Relaxed structures from a DFT study of HCl adsorbed on hydroxylated β-Ga2O3(010), with 5.8 terminal OH and 5.8 bridging OH per nm²

They can include metastable forms and reference structures, such as a clean host or a free molecule. Learned potentials proposed many of the starting structures, and made any amorphous part.

A slab (ClGa48H33O88), relaxed in r2SCAN+rVV10 with the first 64 atoms held:
170
Lattice="11.595 0 0 -2.9132 11.8541 0 0 0 29" pbc="T T F"
H 0.086 2.013 5
H 5.877 2.017 5.003
H 3.481 5.823 5.08
H 9.279 5.826 5.08
H 0.776 6.104 5.14
H 6.575 6.106 5.142
H 3.143 9.469 5.338
H 8.938 9.467 5.337
O 2.661 6.245 5.365
O 8.458 6.245 5.366
O -0.102 5.953 5.536
O 5.697 5.956 5.538
O 2.764 10.25 5.752
O 8.56 10.249 5.751
O -0.211 1.915 5.909
O 5.583 1.913 5.912
H -0.789 7.461 6.334
H 5.008 7.463 6.335
H 4.661 0.448 6.402
H 10.461 0.448 6.402
H -1.98 11.414 6.382
H 3.818 11.414 6.382
H 4.384 3.201 6.571
H 10.173 3.206 6.567
Ga 0.117 4.928 7.009
Ga 5.914 4.929 7.009
Ga 2.827 6.977 6.999
Ga 8.624 6.977 7
O 1.466 0.061 7.066
O 7.263 0.061 7.067
O -1.32 7.886 7.054
O 4.476 7.888 7.054
O 1.3 11.826 7.138
O 7.098 11.827 7.137
O 1.547 3.789 7.156
O 7.344 3.789 7.156
O 4.306 3.982 7.152
O 10.102 3.982 7.155
O 1.374 8.075 7.207
O 7.172 8.075 7.207
Ga 1.709 9.922 7.244
Ga 7.506 9.922 7.244
Ga 1.116 1.959 7.26
Ga 6.912 1.959 7.261
Ga 2.921 4.041 8.534
Ga 8.717 4.042 8.535
Ga 4.236 1.048 8.644
Ga 10.034 1.049 8.644
O 2.686 2.036 8.598
O 8.483 2.036 8.598
O 0.06 5.902 8.586
O 5.857 5.903 8.587
O 2.857 5.961 8.554
O 8.654 5.961 8.554
Ga -0.029 7.827 8.558
Ga 5.768 7.827 8.558
O 0.17 9.835 8.603
O 5.967 9.835 8.604
Ga -1.381 10.825 8.586
Ga 4.416 10.825 8.587
O 2.834 9.941 8.747
O 8.632 9.941 8.747
O 0.025 1.931 8.768
O 5.823 1.93 8.769
O -1.289 7.882 10.048
O 4.511 7.876 10.046
O 1.543 3.857 10.141
O 7.336 3.857 10.132
O 4.139 3.986 10.074
O 9.94 3.992 10.057
Ga -0.037 4.843 10.076
Ga 5.755 4.842 10.08
Ga 2.904 6.995 10.078
Ga 8.699 7.001 10.074
O 1.333 8.005 10.141
O 7.127 8.007 10.136
O -1.396 11.83 10.134
O 4.396 11.819 10.149
O 4.275 0.04 10.182
O 10.076 0.047 10.19
Ga 1.328 1.89 10.21
Ga 7.131 1.877 10.215
Ga 1.553 9.983 10.21
Ga 7.342 9.989 10.204
O 8.569 2.063 11.639
Ga 2.994 4.054 11.625
Ga 8.765 4.056 11.579
O 0.044 5.895 11.59
O 5.817 5.879 11.601
O 2.816 5.974 11.609
O 8.612 5.976 11.599
Ga -0.115 7.81 11.571
Ga 5.687 7.801 11.57
O 0.103 9.792 11.648
O 5.906 9.803 11.639
Ga -1.466 10.793 11.647
Ga 4.354 1.065 11.714
Ga 10.144 1.066 11.735
O 0.162 1.934 11.725
O 5.958 1.94 11.732
O 2.776 2.055 11.655
O 2.726 9.923 11.727
O 8.519 9.928 11.731
Ga 4.331 10.802 11.691
O 10.041 4.019 13.028
O 4.411 7.892 13.022
O 4.206 3.99 13.124
Ga 0.058 4.842 13.094
Ga 5.806 4.856 13.129
Ga 2.836 6.982 13.143
Ga 8.621 6.962 13.15
O -1.379 7.856 13.051
O 4.289 0.009 13.224
Ga 1.427 1.909 13.207
Ga 7.209 1.901 13.232
O 1.628 3.89 13.18
O 7.402 3.918 13.183
O 1.28 7.991 13.188
O 7.07 7.959 13.151
Ga 1.506 9.956 13.235
Ga 7.247 9.958 13.204
O -1.43 11.826 13.185
O 4.371 11.824 13.225
O 10.107 0.033 13.27
Ga -0.244 7.847 14.545
Ga 5.532 7.859 14.535
O 0.031 2.026 14.588
O 8.572 2.126 14.552
Ga 8.956 3.998 14.572
O 0.11 5.945 14.578
O 5.926 5.974 14.607
O 0.08 9.728 14.648
O 5.903 9.709 14.594
O 2.765 2.025 14.654
O 5.864 1.95 14.663
Ga 3.073 3.984 14.736
O 8.689 5.928 14.69
O 2.907 5.965 14.677
Ga -1.391 10.765 14.654
Ga 4.28 1.01 14.774
Ga 10.02 1.09 14.81
O 2.807 9.936 14.754
O 8.592 9.864 14.756
Ga 4.467 10.835 14.786
H 5.695 2.78 15.176
H 0.166 2.709 15.275
H 5.489 5.483 15.343
H 0.604 5.559 15.33
H 9.252 6.399 15.363
H 3.409 6.469 15.376
H 8.042 10.312 15.438
H 2.278 10.358 15.476
O 4.65 3.984 15.82
H 1.743 1.004 15.864
O 9.851 3.763 16.137
O -1.238 7.524 16.07
O 4.513 7.569 16.052
O 1.435 0.112 16.182
O 10.47 0.057 16.259
O 1.585 11.828 16.252
H 0.452 0.198 16.436
O 4.802 11.655 16.353
H 7.075 0.493 16.55
Cl 1.543 4.044 16.533
H 10.247 4.548 16.527
H -1.631 8.296 16.485
H 4.159 8.354 16.477
H 4.432 3.972 16.758
H 0.797 11.689 16.784
H 6.746 11.755 16.775

A slab (ClGa48H33O88), relaxed in r2SCAN+rVV10 with the first 64 atoms held:
170
Lattice="11.595 0 0 -2.9132 11.8541 0 0 0 29" pbc="T T F"
H 0.086 2.013 5
H 5.877 2.017 5.003
H 3.481 5.823 5.08
H 9.279 5.826 5.08
H 0.776 6.104 5.14
H 6.575 6.106 5.142
H 3.143 9.469 5.338
H 8.938 9.467 5.337
O 2.661 6.245 5.365
O 8.458 6.245 5.366
O -0.102 5.953 5.536
O 5.697 5.956 5.538
O 2.764 10.25 5.752
O 8.56 10.249 5.751
O -0.211 1.915 5.909
O 5.583 1.913 5.912
H -0.789 7.461 6.334
H 5.008 7.463 6.335
H 4.661 0.448 6.402
H 10.461 0.448 6.402
H -1.98 11.414 6.382
H 3.818 11.414 6.382
H 4.384 3.201 6.571
H 10.173 3.206 6.567
Ga 0.117 4.928 7.009
Ga 5.914 4.929 7.009
Ga 2.827 6.977 6.999
Ga 8.624 6.977 7
O 1.466 0.061 7.066
O 7.263 0.061 7.067
O -1.32 7.886 7.054
O 4.476 7.888 7.054
O 1.3 11.826 7.138
O 7.098 11.827 7.137
O 1.547 3.789 7.156
O 7.344 3.789 7.156
O 4.306 3.982 7.152
O 10.102 3.982 7.155
O 1.374 8.075 7.207
O 7.172 8.075 7.207
Ga 1.709 9.922 7.244
Ga 7.506 9.922 7.244
Ga 1.116 1.959 7.26
Ga 6.912 1.959 7.261
Ga 2.921 4.041 8.534
Ga 8.717 4.042 8.535
Ga 4.236 1.048 8.644
Ga 10.034 1.049 8.644
O 2.686 2.036 8.598
O 8.483 2.036 8.598
O 0.06 5.902 8.586
O 5.857 5.903 8.587
O 2.857 5.961 8.554
O 8.654 5.961 8.554
Ga -0.029 7.827 8.558
Ga 5.768 7.827 8.558
O 0.17 9.835 8.603
O 5.967 9.835 8.604
Ga -1.381 10.825 8.586
Ga 4.416 10.825 8.587
O 2.834 9.941 8.747
O 8.632 9.941 8.747
O 0.025 1.931 8.768
O 5.823 1.93 8.769
O 4.15 3.979 10.048
O 9.947 3.98 10.047
O -1.295 7.882 10.04
O 4.504 7.879 10.04
O 1.54 3.848 10.133
O 7.339 3.847 10.133
Ga -0.036 4.838 10.069
Ga 5.762 4.838 10.069
Ga 2.897 7.002 10.073
Ga 8.693 7.003 10.071
O 1.33 8.015 10.138
O 7.127 8.014 10.139
O 4.275 0.049 10.189
O 10.075 0.048 10.189
Ga 1.328 1.869 10.221
Ga 7.128 1.868 10.221
Ga 1.55 9.994 10.212
Ga 7.347 9.992 10.214
O -1.401 11.814 10.157
O 4.396 11.813 10.158
Ga 2.983 4.042 11.564
Ga 8.781 4.04 11.562
O 0.048 5.907 11.567
O 5.848 5.899 11.571
O 2.812 5.959 11.591
O 8.614 5.96 11.59
Ga -0.126 7.822 11.559
Ga 5.671 7.817 11.565
O 0.091 9.798 11.649
O 5.89 9.797 11.647
Ga 4.353 1.069 11.732
Ga 10.151 1.061 11.736
O 0.172 1.923 11.744
O 5.971 1.925 11.743
O 2.775 2.063 11.659
O 8.575 2.058 11.658
O 2.709 9.941 11.744
O 8.508 9.935 11.746
Ga -1.478 10.814 11.712
Ga 4.323 10.812 11.714
O 4.288 4.011 13.004
O 10.089 4.015 12.996
O -1.412 7.84 13.032
O 4.384 7.843 13.018
Ga 0.081 4.899 13.088
Ga 5.88 4.887 13.09
Ga 2.806 6.95 13.139
Ga 8.595 6.958 13.13
O 1.633 3.914 13.174
O 7.439 3.907 13.173
O 1.252 7.944 13.159
O 7.044 7.942 13.162
Ga 1.452 9.968 13.23
Ga 7.243 9.954 13.235
O 4.264 0.037 13.252
O 10.065 0.025 13.254
Ga 1.405 1.899 13.263
Ga 7.209 1.892 13.26
O -1.435 11.829 13.261
O 4.362 11.825 13.264
Ga 3.21 3.994 14.524
Ga 9.02 3.975 14.521
Ga 5.493 7.847 14.534
Ga -0.261 7.853 14.506
O 0.022 1.957 14.646
O 5.819 1.97 14.64
O 2.782 2.165 14.632
O 8.586 2.153 14.63
O 0.094 5.966 14.614
O 5.902 5.951 14.608
O 0.042 9.695 14.576
O 5.838 9.689 14.581
O 2.849 5.888 14.68
O 8.64 5.878 14.671
O 2.738 9.894 14.738
O 8.544 9.878 14.744
Ga 4.21 1.027 14.823
Ga 10.011 1.011 14.829
Ga -1.405 10.805 14.803
Ga 4.393 10.797 14.811
H -0.043 2.738 15.231
H 5.771 2.74 15.236
H -0.344 5.411 15.315
H 5.447 5.463 15.337
H 3.375 6.398 15.367
H 9.125 6.361 15.374
H 2.207 10.317 15.458
H 8.01 10.312 15.458
O 10.375 4.032 15.819
O 4.534 4.043 15.871
O 4.435 7.51 16.018
O -1.318 7.623 16.072
O 1.528 11.835 16.274
O 7.334 11.807 16.27
H -1.709 8.435 16.416
O -1.23 11.504 16.447
O 4.572 11.532 16.438
H 4.077 8.28 16.468
H 0.869 0.071 16.749
H 6.666 0.088 16.742
H 10.207 4.276 16.741
H 0.658 11.679 16.684
H 6.467 11.66 16.689
H 4.234 4.059 16.784
H -0.956 6.825 17.209
Cl -0.692 5.958 18.274

A slab (ClGa48H33O88), relaxed in r2SCAN+rVV10 with the first 64 atoms held:
170
Lattice="11.595 0 0 -2.9132 11.8541 0 0 0 29" pbc="T T F"
H 0.086 2.013 5
H 5.877 2.017 5.003
H 3.481 5.823 5.08
H 9.279 5.826 5.08
H 0.776 6.104 5.14
H 6.575 6.106 5.142
H 3.143 9.469 5.338
H 8.938 9.467 5.337
O 2.661 6.245 5.365
O 8.458 6.245 5.366
O -0.102 5.953 5.536
O 5.697 5.956 5.538
O 2.764 10.25 5.752
O 8.56 10.249 5.751
O -0.211 1.915 5.909
O 5.583 1.913 5.912
H -0.789 7.461 6.334
H 5.008 7.463 6.335
H 4.661 0.448 6.402
H 10.461 0.448 6.402
H -1.98 11.414 6.382
H 3.818 11.414 6.382
H 4.384 3.201 6.571
H 10.173 3.206 6.567
Ga 0.117 4.928 7.009
Ga 5.914 4.929 7.009
Ga 2.827 6.977 6.999
Ga 8.624 6.977 7
O 1.466 0.061 7.066
O 7.263 0.061 7.067
O -1.32 7.886 7.054
O 4.476 7.888 7.054
O 1.3 11.826 7.138
O 7.098 11.827 7.137
O 1.547 3.789 7.156
O 7.344 3.789 7.156
O 4.306 3.982 7.152
O 10.102 3.982 7.155
O 1.374 8.075 7.207
O 7.172 8.075 7.207
Ga 1.709 9.922 7.244
Ga 7.506 9.922 7.244
Ga 1.116 1.959 7.26
Ga 6.912 1.959 7.261
Ga 2.921 4.041 8.534
Ga 8.717 4.042 8.535
Ga 4.236 1.048 8.644
Ga 10.034 1.049 8.644
O 2.686 2.036 8.598
O 8.483 2.036 8.598
O 0.06 5.902 8.586
O 5.857 5.903 8.587
O 2.857 5.961 8.554
O 8.654 5.961 8.554
Ga -0.029 7.827 8.558
Ga 5.768 7.827 8.558
O 0.17 9.835 8.603
O 5.967 9.835 8.604
Ga -1.381 10.825 8.586
Ga 4.416 10.825 8.587
O 2.834 9.941 8.747
O 8.632 9.941 8.747
O 0.025 1.931 8.768
O 5.823 1.93 8.769
O 4.149 3.982 10.05
O 9.945 3.975 10.048
O -1.293 7.877 10.04
O 4.506 7.879 10.045
O 1.543 3.848 10.133
O 7.339 3.848 10.135
Ga -0.037 4.832 10.064
Ga 5.762 4.841 10.07
Ga 2.898 7 10.078
Ga 8.694 7 10.077
O 1.329 8.011 10.135
O 7.128 8.014 10.143
O 4.275 0.047 10.188
O 10.074 0.049 10.19
Ga 1.332 1.87 10.22
Ga 7.128 1.872 10.219
Ga 1.546 9.99 10.203
Ga 7.346 9.992 10.212
O -1.399 11.816 10.154
O 4.398 11.817 10.152
Ga 2.984 4.048 11.567
Ga 8.784 4.041 11.567
O 0.046 5.892 11.565
O 5.851 5.901 11.573
O 2.823 5.968 11.606
O 8.611 5.959 11.599
Ga -0.125 7.806 11.563
Ga 5.672 7.818 11.575
O 0.087 9.799 11.641
O 5.89 9.8 11.648
Ga 4.353 1.066 11.731
Ga 10.153 1.063 11.739
O 0.175 1.921 11.743
O 5.972 1.918 11.742
O 2.777 2.061 11.658
O 8.574 2.054 11.662
O 2.706 9.938 11.733
O 8.507 9.944 11.742
Ga -1.479 10.819 11.711
Ga 4.32 10.807 11.694
O 4.291 4.005 13.002
O 10.091 3.998 13.004
O -1.413 7.841 13.018
O 4.402 7.855 13.041
Ga 0.082 4.889 13.087
Ga 5.884 4.879 13.086
Ga 8.598 6.953 13.149
O 1.238 7.931 13.141
O 1.643 3.915 13.172
O 7.444 3.897 13.171
Ga 2.813 6.975 13.153
O 7.051 7.956 13.178
Ga 1.416 9.951 13.196
Ga 7.26 9.963 13.234
O 4.267 0.027 13.253
O 10.062 0.033 13.262
Ga 1.407 1.897 13.261
Ga 7.213 1.894 13.257
O -1.429 11.826 13.264
O 4.347 11.818 13.256
Ga 3.215 4.002 14.522
Ga 9.016 3.979 14.524
Ga -0.299 7.841 14.53
O 0.012 1.972 14.633
O 5.812 1.975 14.621
O 8.58 2.142 14.648
O 2.776 2.17 14.632
O 0.116 5.946 14.609
O 5.923 5.94 14.594
Ga 5.529 7.851 14.557
O 0.06 9.686 14.585
O 5.853 9.726 14.59
O 2.874 5.903 14.692
O 8.665 5.875 14.678
O 2.741 9.805 14.663
O 8.568 9.869 14.727
Ga 4.356 10.731 14.736
Ga 4.201 1.037 14.805
Ga 10.013 1.006 14.844
Ga -1.389 10.794 14.81
H -0.034 2.74 15.232
H 5.769 2.737 15.227
H -0.339 5.463 15.339
H 5.47 5.476 15.335
H 3.373 6.397 15.4
H 9.191 6.385 15.365
H 2.207 10.054 15.439
H 8.05 10.291 15.456
O 4.532 4.026 15.872
O 10.335 4.031 15.874
O -1.352 7.502 16.017
O 4.475 7.561 16.025
O 4.485 0.049 16.297
O 7.474 11.83 16.273
O -1.156 11.557 16.418
O 4.177 11.65 16.361
H -1.733 8.266 16.458
H 3.211 11.804 16.569
H 0.932 0.093 16.733
H 0.717 11.722 16.73
H 4.234 4.041 16.785
H 10.035 4.038 16.787
H 4.626 8.177 16.762
H 6.787 11.429 16.836
H 4.626 11.027 17.11
Cl 5.569 9.881 18.001

A slab (ClGa48H33O88), relaxed in r2SCAN+rVV10 with the first 64 atoms held:
170
Lattice="11.595 0 0 -2.9132 11.8541 0 0 0 29" pbc="T T F"
H 0.086 2.013 5
H 5.877 2.017 5.003
H 3.481 5.823 5.08
H 9.279 5.826 5.08
H 0.776 6.104 5.14
H 6.575 6.106 5.142
H 3.143 9.469 5.338
H 8.938 9.467 5.337
O 2.661 6.245 5.365
O 8.458 6.245 5.366
O -0.102 5.953 5.536
O 5.697 5.956 5.538
O 2.764 10.25 5.752
O 8.56 10.249 5.751
O -0.211 1.915 5.909
O 5.583 1.913 5.912
H -0.789 7.461 6.334
H 5.008 7.463 6.335
H 4.661 0.448 6.402
H 10.461 0.448 6.402
H -1.98 11.414 6.382
H 3.818 11.414 6.382
H 4.384 3.201 6.571
H 10.173 3.206 6.567
Ga 0.117 4.928 7.009
Ga 5.914 4.929 7.009
Ga 2.827 6.977 6.999
Ga 8.624 6.977 7
O 1.466 0.061 7.066
O 7.263 0.061 7.067
O -1.32 7.886 7.054
O 4.476 7.888 7.054
O 1.3 11.826 7.138
O 7.098 11.827 7.137
O 1.547 3.789 7.156
O 7.344 3.789 7.156
O 4.306 3.982 7.152
O 10.102 3.982 7.155
O 1.374 8.075 7.207
O 7.172 8.075 7.207
Ga 1.709 9.922 7.244
Ga 7.506 9.922 7.244
Ga 1.116 1.959 7.26
Ga 6.912 1.959 7.261
Ga 2.921 4.041 8.534
Ga 8.717 4.042 8.535
Ga 4.236 1.048 8.644
Ga 10.034 1.049 8.644
O 2.686 2.036 8.598
O 8.483 2.036 8.598
O 0.06 5.902 8.586
O 5.857 5.903 8.587
O 2.857 5.961 8.554
O 8.654 5.961 8.554
Ga -0.029 7.827 8.558
Ga 5.768 7.827 8.558
O 0.17 9.835 8.603
O 5.967 9.835 8.604
Ga -1.381 10.825 8.586
Ga 4.416 10.825 8.587
O 2.834 9.941 8.747
O 8.632 9.941 8.747
O 0.025 1.931 8.768
O 5.823 1.93 8.769
O 4.149 3.979 10.048
O 9.947 3.98 10.047
O -1.295 7.882 10.04
O 4.504 7.879 10.04
O 1.54 3.848 10.133
O 7.339 3.848 10.133
Ga -0.036 4.838 10.069
Ga 5.761 4.838 10.069
Ga 2.897 7.002 10.073
Ga 8.693 7.003 10.071
O 1.33 8.015 10.138
O 7.127 8.013 10.139
O 4.275 0.05 10.189
O 10.074 0.048 10.189
Ga 1.328 1.87 10.222
Ga 7.128 1.868 10.221
Ga 1.55 9.995 10.212
Ga 7.347 9.992 10.214
O -1.401 11.814 10.157
O 4.396 11.813 10.158
Ga 2.982 4.042 11.564
Ga 8.78 4.04 11.562
O 0.047 5.907 11.568
O 5.848 5.899 11.571
O 2.812 5.959 11.592
O 8.615 5.96 11.591
Ga -0.126 7.822 11.558
Ga 5.671 7.816 11.566
O 0.09 9.798 11.648
O 5.89 9.797 11.647
Ga 4.353 1.07 11.732
Ga 10.151 1.061 11.736
O 0.171 1.923 11.744
O 5.971 1.925 11.743
O 2.774 2.063 11.659
O 8.574 2.058 11.658
O 2.709 9.941 11.743
O 8.508 9.935 11.746
Ga -1.478 10.813 11.712
Ga 4.323 10.812 11.714
O 4.286 4.012 13.005
O 10.088 4.014 12.996
O -1.413 7.841 13.031
O 4.383 7.843 13.018
Ga 0.08 4.898 13.088
Ga 5.879 4.887 13.09
Ga 2.804 6.95 13.14
Ga 8.595 6.958 13.13
O 1.631 3.914 13.175
O 7.438 3.908 13.173
O 1.252 7.945 13.159
O 7.043 7.941 13.162
Ga 1.453 9.969 13.23
Ga 7.242 9.954 13.235
O 4.264 0.038 13.251
O 10.065 0.025 13.254
Ga 1.405 1.9 13.264
Ga 7.209 1.892 13.26
O -1.436 11.83 13.261
O 4.361 11.824 13.264
Ga 3.209 3.994 14.526
Ga 9.018 3.975 14.521
Ga 5.492 7.847 14.535
Ga -0.261 7.856 14.504
O 0.022 1.956 14.647
O 5.818 1.971 14.64
O 2.781 2.164 14.632
O 8.585 2.152 14.629
O 0.093 5.97 14.612
O 5.901 5.951 14.609
O 0.043 9.698 14.576
O 5.838 9.689 14.581
O 2.846 5.888 14.681
O 8.64 5.878 14.671
O 2.738 9.893 14.737
O 8.545 9.877 14.744
Ga 4.21 1.026 14.823
Ga 10.011 1.011 14.829
Ga -1.406 10.806 14.803
Ga 4.393 10.797 14.811
H -0.045 2.739 15.229
H 5.769 2.74 15.236
H -0.33 5.419 15.322
H 5.444 5.462 15.336
H 3.371 6.397 15.368
H 9.125 6.36 15.375
H 2.207 10.315 15.457
H 8.01 10.308 15.458
O 10.375 4.027 15.816
O 4.534 4.044 15.871
O 4.433 7.51 16.018
O -1.317 7.627 16.071
O 1.528 11.835 16.274
O 7.333 11.807 16.27
H -1.694 8.441 16.426
O -1.232 11.499 16.449
O 4.57 11.533 16.438
H 4.074 8.28 16.468
H 0.868 0.068 16.75
H 6.663 0.086 16.741
H 10.218 4.258 16.742
H 0.659 11.679 16.686
H 6.466 11.66 16.689
H 4.233 4.062 16.784
H -0.872 6.853 17.178
Cl -0.49 5.989 18.216

A slab (ClGa48H33O88), relaxed in r2SCAN+rVV10 with the first 64 atoms held:
170
Lattice="11.595 0 0 -2.9132 11.8541 0 0 0 29" pbc="T T F"
H 0.086 2.013 5
H 5.877 2.017 5.003
H 3.481 5.823 5.08
H 9.279 5.826 5.08
H 0.776 6.104 5.14
H 6.575 6.106 5.142
H 3.143 9.469 5.338
H 8.938 9.467 5.337
O 2.661 6.245 5.365
O 8.458 6.245 5.366
O -0.102 5.953 5.536
O 5.697 5.956 5.538
O 2.764 10.25 5.752
O 8.56 10.249 5.751
O -0.211 1.915 5.909
O 5.583 1.913 5.912
H -0.789 7.461 6.334
H 5.008 7.463 6.335
H 4.661 0.448 6.402
H 10.461 0.448 6.402
H -1.98 11.414 6.382
H 3.818 11.414 6.382
H 4.384 3.201 6.571
H 10.173 3.206 6.567
Ga 0.117 4.928 7.009
Ga 5.914 4.929 7.009
Ga 2.827 6.977 6.999
Ga 8.624 6.977 7
O 1.466 0.061 7.066
O 7.263 0.061 7.067
O -1.32 7.886 7.054
O 4.476 7.888 7.054
O 1.3 11.826 7.138
O 7.098 11.827 7.137
O 1.547 3.789 7.156
O 7.344 3.789 7.156
O 4.306 3.982 7.152
O 10.102 3.982 7.155
O 1.374 8.075 7.207
O 7.172 8.075 7.207
Ga 1.709 9.922 7.244
Ga 7.506 9.922 7.244
Ga 1.116 1.959 7.26
Ga 6.912 1.959 7.261
Ga 2.921 4.041 8.534
Ga 8.717 4.042 8.535
Ga 4.236 1.048 8.644
Ga 10.034 1.049 8.644
O 2.686 2.036 8.598
O 8.483 2.036 8.598
O 0.06 5.902 8.586
O 5.857 5.903 8.587
O 2.857 5.961 8.554
O 8.654 5.961 8.554
Ga -0.029 7.827 8.558
Ga 5.768 7.827 8.558
O 0.17 9.835 8.603
O 5.967 9.835 8.604
Ga -1.381 10.825 8.586
Ga 4.416 10.825 8.587
O 2.834 9.941 8.747
O 8.632 9.941 8.747
O 0.025 1.931 8.768
O 5.823 1.93 8.769
O 9.948 3.975 10.047
O -1.292 7.882 10.042
O 4.509 7.878 10.041
O 1.544 3.848 10.133
O 7.335 3.849 10.133
O 4.144 3.984 10.068
Ga -0.03 4.832 10.063
Ga 5.754 4.844 10.079
Ga 2.901 7 10.071
Ga 8.697 7.007 10.066
O 1.332 8.011 10.134
O 7.127 8.012 10.14
O 4.279 0.046 10.185
O 10.071 0.051 10.19
Ga 1.333 1.877 10.216
Ga 7.119 1.872 10.224
Ga 1.552 9.99 10.213
Ga 7.344 9.994 10.211
O -1.405 11.817 10.152
O 4.397 11.82 10.157
Ga 8.772 4.045 11.547
O 2.777 2.051 11.641
Ga 2.991 4.047 11.613
O 0.035 5.893 11.565
O 5.833 5.892 11.591
O 2.81 5.969 11.591
O 8.602 5.956 11.58
Ga -0.114 7.81 11.56
Ga 5.675 7.817 11.568
O 0.093 9.792 11.64
O 5.894 9.811 11.645
Ga 4.354 1.062 11.729
Ga 10.147 1.069 11.731
O 0.166 1.932 11.743
O 5.964 1.935 11.75
O 8.569 2.07 11.672
O 2.719 9.937 11.738
O 8.506 9.936 11.742
Ga -1.473 10.802 11.697
Ga 4.323 10.819 11.714
O 10.065 4.025 13.018
O -1.404 7.811 13.024
O 4.394 7.874 13.017
O 4.216 4.027 13.099
Ga 0.084 4.858 13.071
Ga 5.807 4.884 13.122
Ga 2.816 6.977 13.123
Ga 8.583 6.964 13.111
O 1.257 7.969 13.146
O 4.286 0.011 13.235
Ga 1.442 1.883 13.22
O 1.63 3.898 13.156
O 7.398 3.917 13.189
O 7.044 7.956 13.15
Ga 1.457 9.953 13.23
Ga 7.242 9.968 13.225
O -1.431 11.809 13.243
O 10.075 0.05 13.263
Ga 7.202 1.901 13.274
O 4.379 11.839 13.265
Ga 8.929 4.034 14.475
Ga -0.286 7.85 14.517
Ga 5.5 7.862 14.536
O 2.806 2.098 14.568
O 0.105 5.943 14.58
O 5.915 5.976 14.619
O 0.038 9.686 14.596
O 5.855 9.707 14.584
O 5.851 1.948 14.674
O 0.054 2.032 14.661
O 8.634 2.206 14.653
Ga 3.085 3.986 14.699
O 8.656 5.912 14.669
O 2.858 5.964 14.675
O 2.75 9.905 14.745
O 8.548 9.868 14.731
Ga 4.237 1.004 14.802
Ga 10.052 1.044 14.827
Ga -1.406 10.803 14.798
Ga 4.404 10.806 14.81
H 5.693 2.774 15.188
H 0.789 5.655 15.216
H 5.456 5.476 15.34
H 9.213 6.459 15.315
H 3.375 6.471 15.367
H 0.594 2.075 15.47
H 2.214 10.329 15.462
H 8.011 10.269 15.451
O 4.626 4.024 15.828
O -1.342 7.443 16.018
O 4.463 7.556 16.04
H -0.67 3.83 16.211
O 10.013 4.203 16.203
O 10.282 0.021 16.296
O 1.515 11.81 16.261
H 10.167 5.139 16.421
O -1.304 11.621 16.396
O 4.617 11.559 16.427
H -1.733 8.198 16.469
H 4.106 8.338 16.471
Cl 1.514 4.042 16.573
H 6.742 0.181 16.715
H 0.65 11.691 16.686
H 6.49 11.727 16.693
H 4.383 3.996 16.758
H -2.184 11.795 16.759
